Relaxed surfaces of RhTe2 (Pa-3)

Miller indices refer to the conventional cell with roughly a = 6.5 Å. A slab's termination, or an adsorbate's site, needn't be the most stable one. Unless it was free, the lattice is the bulk crystal's, which may come from another functional.

A (100) slab with OH added as an adsorbate (HORh8Te16), relaxed in RPBE with the first 12 atoms held:
26
Lattice="6.5781 0 0 0 6.5781 0 0 0 25.9281" pbc="T T F"
Te 2.34 1.002 5.911
Te 0.949 4.291 5.911
Rh 0.068 0.033 6.948
Rh 3.221 3.322 6.948
Te 5.758 2.51 7.466
Te 4.109 5.799 7.466
Te 2.434 2.361 9.253
Te 0.855 5.65 9.253
Rh 0.009 3.202 10.082
Rh 3.28 6.491 10.082
Te 5.739 0.76 10.907
Te 4.128 4.049 10.907
Te 2.433 0.786 12.509
Te 0.839 4.062 12.508
Rh 3.282 3.217 13.378
Rh 6.567 6.501 13.361
Te 5.719 2.362 14.163
Te 4.125 5.693 14.192
Te 2.467 2.493 15.906
Te 0.803 5.746 15.902
Rh 6.513 3.273 16.478
Rh 3.348 6.548 16.548
Te 5.738 0.923 17.508
Te 4.241 4.197 17.513
O 2.704 0.593 18.436
H 2.652 6.395 19.02

A (100) slab with OH added as an adsorbate (HORh8Te16), relaxed in RPBE with the first 12 atoms held:
26
Lattice="6.5781 0 0 0 6.5781 0 0 0 25.9281" pbc="T T F"
Te 2.34 1.002 5.911
Te 0.949 4.291 5.911
Rh 0.068 0.033 6.948
Rh 3.221 3.322 6.948
Te 5.758 2.51 7.466
Te 4.109 5.799 7.466
Te 2.434 2.361 9.253
Te 0.855 5.65 9.253
Rh 0.009 3.202 10.082
Rh 3.28 6.491 10.082
Te 5.739 0.76 10.907
Te 4.128 4.049 10.907
Te 2.46 0.764 12.515
Te 0.826 4.038 12.529
Rh 0.003 6.49 13.316
Rh 3.295 3.205 13.36
Te 5.716 2.349 14.209
Te 4.166 5.65 14.171
Te 0.852 5.834 15.875
Te 2.47 2.535 15.966
Rh 3.397 0.057 16.422
Rh 6.521 3.345 16.479
Te 4.271 4.378 17.436
Te 5.6 1.068 17.694
O 4.213 1.801 19.12
H 4.732 1.975 19.926

A (100) slab with O2H added as an adsorbate (HO2Rh8Te16), relaxed in RPBE with the first 12 atoms held:
27
Lattice="6.5781 0 0 0 6.5781 0 0 0 25.9281" pbc="T T F"
Te 2.34 1.002 5.911
Te 0.949 4.291 5.911
Rh 0.068 0.033 6.948
Rh 3.221 3.322 6.948
Te 5.758 2.51 7.466
Te 4.109 5.799 7.466
Te 2.434 2.361 9.253
Te 0.855 5.65 9.253
Rh 0.009 3.202 10.082
Rh 3.28 6.491 10.082
Te 5.739 0.76 10.907
Te 4.128 4.049 10.907
Te 2.433 0.791 12.509
Te 0.845 4.067 12.504
Rh 3.289 3.221 13.38
Rh 6.567 6.505 13.359
Te 5.724 2.371 14.163
Te 4.125 5.701 14.197
Te 2.471 2.492 15.921
Te 0.793 5.735 15.889
Rh 6.507 3.265 16.491
Rh 3.331 6.556 16.581
Te 5.753 0.916 17.508
Te 4.241 4.196 17.534
O 2.468 0.29 18.453
O 3.298 0.968 19.44
H 2.888 1.856 19.464

A (100) slab with O2H added as an adsorbate (HO2Rh8Te16), relaxed in RPBE with the first 12 atoms held:
27
Lattice="6.5781 0 0 0 6.5781 0 0 0 25.9281" pbc="T T F"
Te 2.34 1.002 5.911
Te 0.949 4.291 5.911
Rh 0.068 0.033 6.948
Rh 3.221 3.322 6.948
Te 5.758 2.51 7.466
Te 4.109 5.799 7.466
Te 2.434 2.361 9.253
Te 0.855 5.65 9.253
Rh 0.009 3.202 10.082
Rh 3.28 6.491 10.082
Te 5.739 0.76 10.907
Te 4.128 4.049 10.907
Te 2.457 0.766 12.514
Te 0.826 4.041 12.528
Rh 0 6.492 13.321
Rh 3.296 3.206 13.36
Te 5.717 2.351 14.207
Te 4.162 5.652 14.168
Te 0.844 5.837 15.884
Te 2.472 2.531 15.964
Rh 3.392 0.05 16.419
Rh 6.525 3.344 16.475
Te 4.274 4.366 17.433
Te 5.606 1.06 17.67
O 4.015 1.739 19.004
O 4.547 1.9 20.361
H 4.557 2.875 20.444
